Relaxed surfaces of PtP2 (R-3m)

Miller indices refer to the conventional cell with roughly a = 3.7 Å, c = 13.0 Å. A slab's termination, or an adsorbate's site, needn't be the most stable one. Unless it was free, the lattice is the bulk crystal's, which may come from another functional.

A (01-12) slab (10 P and 5 Pt atoms), relaxed in r2SCAN+D4:
15
Lattice="3.7603 0 0 0 4.7358 0 0 0 26.777" pbc="T T F"
P 0 4.533 7.123
Pt 1.88 3.238 7.701
P 0 1.741 8.033
P 1.88 3.137 10.003
Pt 0 1.749 10.483
P 1.88 0.324 10.967
P 0 1.676 12.896
Pt 1.88 0.257 13.389
P 0 3.574 13.881
P 1.88 0.19 15.81
Pt 0 3.501 16.294
P 1.88 2.113 16.774
P 0 3.509 18.744
Pt 1.88 2.012 19.076
P 0 0.717 19.654

A (01-15) slab (16 P and 8 Pt atoms), relaxed in r2SCAN+D4:
24
Lattice="3.7603 0 0 1.8802 6.8682 0 0 0 28.4948" pbc="T T F"
P 3.762 4.711 7.205
P 1.881 0.697 7.298
Pt 1.881 6.136 7.532
P 1.881 1.901 9.043
Pt 3.761 3.445 9.315
P 1.88 4.874 9.434
P 1.881 6.26 11.073
Pt 1.88 0.869 11.26
P 3.76 2.343 11.419
P 3.76 3.663 13.1
Pt 1.88 5.159 13.24
P 3.76 6.655 13.403
P 1.88 1.1 15.092
Pt 3.76 2.596 15.254
P 1.88 4.092 15.394
P 1.88 5.411 17.076
Pt 1.88 0.017 17.235
P 3.76 1.495 17.422
P 3.76 2.88 19.061
Pt 1.88 4.31 19.18
P 3.759 5.854 19.452
Pt 3.759 1.619 20.963
P 1.88 0.189 21.197
P 1.879 3.044 21.29

A (10-14) slab (28 P and 14 Pt atoms), relaxed in r2SCAN+D4:
42
Lattice="6.0471 0 0 0 7.5206 0 0 0 29.3549" pbc="T T F"
P 5.262 4.501 7.224
P 5.262 6.757 7.224
Pt 1.329 3.918 8.086
Pt 1.329 7.34 8.086
P 3.691 3.855 8.608
P 3.691 7.403 8.608
P 1.465 1.869 9.186
P 1.485 5.629 9.477
Pt 3.764 1.869 10.054
Pt 3.663 5.629 10.256
P 0.002 1.869 10.815
P 5.962 5.629 10.935
P 3.782 0.055 11.626
P 3.782 3.683 11.626
Pt 0.013 0.013 12.39
Pt 0.013 3.724 12.39
P 2.295 0.022 13.158
P 2.295 3.716 13.158
P 0.048 1.869 13.889
P 0.068 5.629 13.879
Pt 2.36 5.629 14.622
Pt 2.309 1.869 14.685
P 4.602 1.869 15.429
P 4.621 5.629 15.419
P 2.374 3.782 16.149
P 2.374 7.476 16.149
Pt 4.657 3.774 16.918
Pt 4.657 7.484 16.918
P 0.887 3.815 17.682
P 0.887 7.443 17.682
P 4.755 1.869 18.373
P 4.668 5.629 18.493
Pt 1.006 1.869 19.052
Pt 0.905 5.629 19.254
P 3.184 1.869 19.831
P 3.205 5.629 20.121
P 0.979 0.095 20.699
P 0.979 3.643 20.699
Pt 3.341 0.158 21.222
Pt 3.341 3.58 21.222
P 5.455 0.74 22.084
P 5.455 2.997 22.084

A (10-17) slab (40 P and 20 Pt atoms), relaxed in r2SCAN+D4:
60
Lattice="7.5206 0 0 -1.8802 8.6863 0 0 0 28.7139" pbc="T T F"
P -0.758 3.679 7.125
P 4.522 3.679 7.103
P 0.011 8.302 7.379
P 3.74 8.295 7.355
Pt -0.064 5.925 7.539
Pt 3.809 5.917 7.556
P 1.871 6.506 8.569
P 5.637 6.496 8.707
Pt -0.015 0.117 8.889
Pt 3.76 0.157 8.856
P -0.111 2.594 8.9
P 3.878 2.63 8.898
P 1.884 0.646 10.228
P 5.622 0.599 10.258
Pt 1.878 3.061 10.322
Pt 5.641 2.965 10.481
P 1.879 5.456 10.488
P 5.64 5.385 10.558
P 3.721 3.442 11.815
P 0.037 3.454 11.809
Pt 0.013 5.866 11.963
Pt 3.747 5.853 11.974
P 0.007 8.283 12.098
P 3.751 8.254 12.121
P 1.877 6.289 13.402
P 5.643 6.296 13.397
Pt 0.003 0.014 13.533
Pt 1.876 8.681 13.569
P 0.025 2.417 13.679
P 3.736 2.405 13.685
P 1.854 0.435 14.991
P 5.664 0.447 14.984
Pt 1.877 2.838 15.136
Pt 5.644 2.857 15.101
P 1.877 5.242 15.273
P 5.643 5.249 15.268
P 3.769 3.284 16.549
P -0.007 3.255 16.572
Pt -0.013 5.672 16.707
Pt 3.773 5.685 16.696
P -0.038 8.084 16.86
P 3.799 8.096 16.854
P 1.88 6.153 18.112
P 5.641 6.082 18.181
Pt 1.879 8.573 18.189
Pt 5.642 8.477 18.347
P -0.005 2.206 18.441
P 3.778 2.252 18.412
P 5.523 0.222 19.772
P 1.99 0.258 19.769
Pt 1.895 2.735 19.781
Pt 5.64 2.694 19.814
P 1.883 5.042 19.963
P 5.649 5.032 20.1
Pt 0.064 5.613 21.13
Pt 3.711 5.621 21.114
P -0.011 3.236 21.29
P 3.78 3.243 21.315
P 0.758 7.859 21.544
P 2.998 7.859 21.566
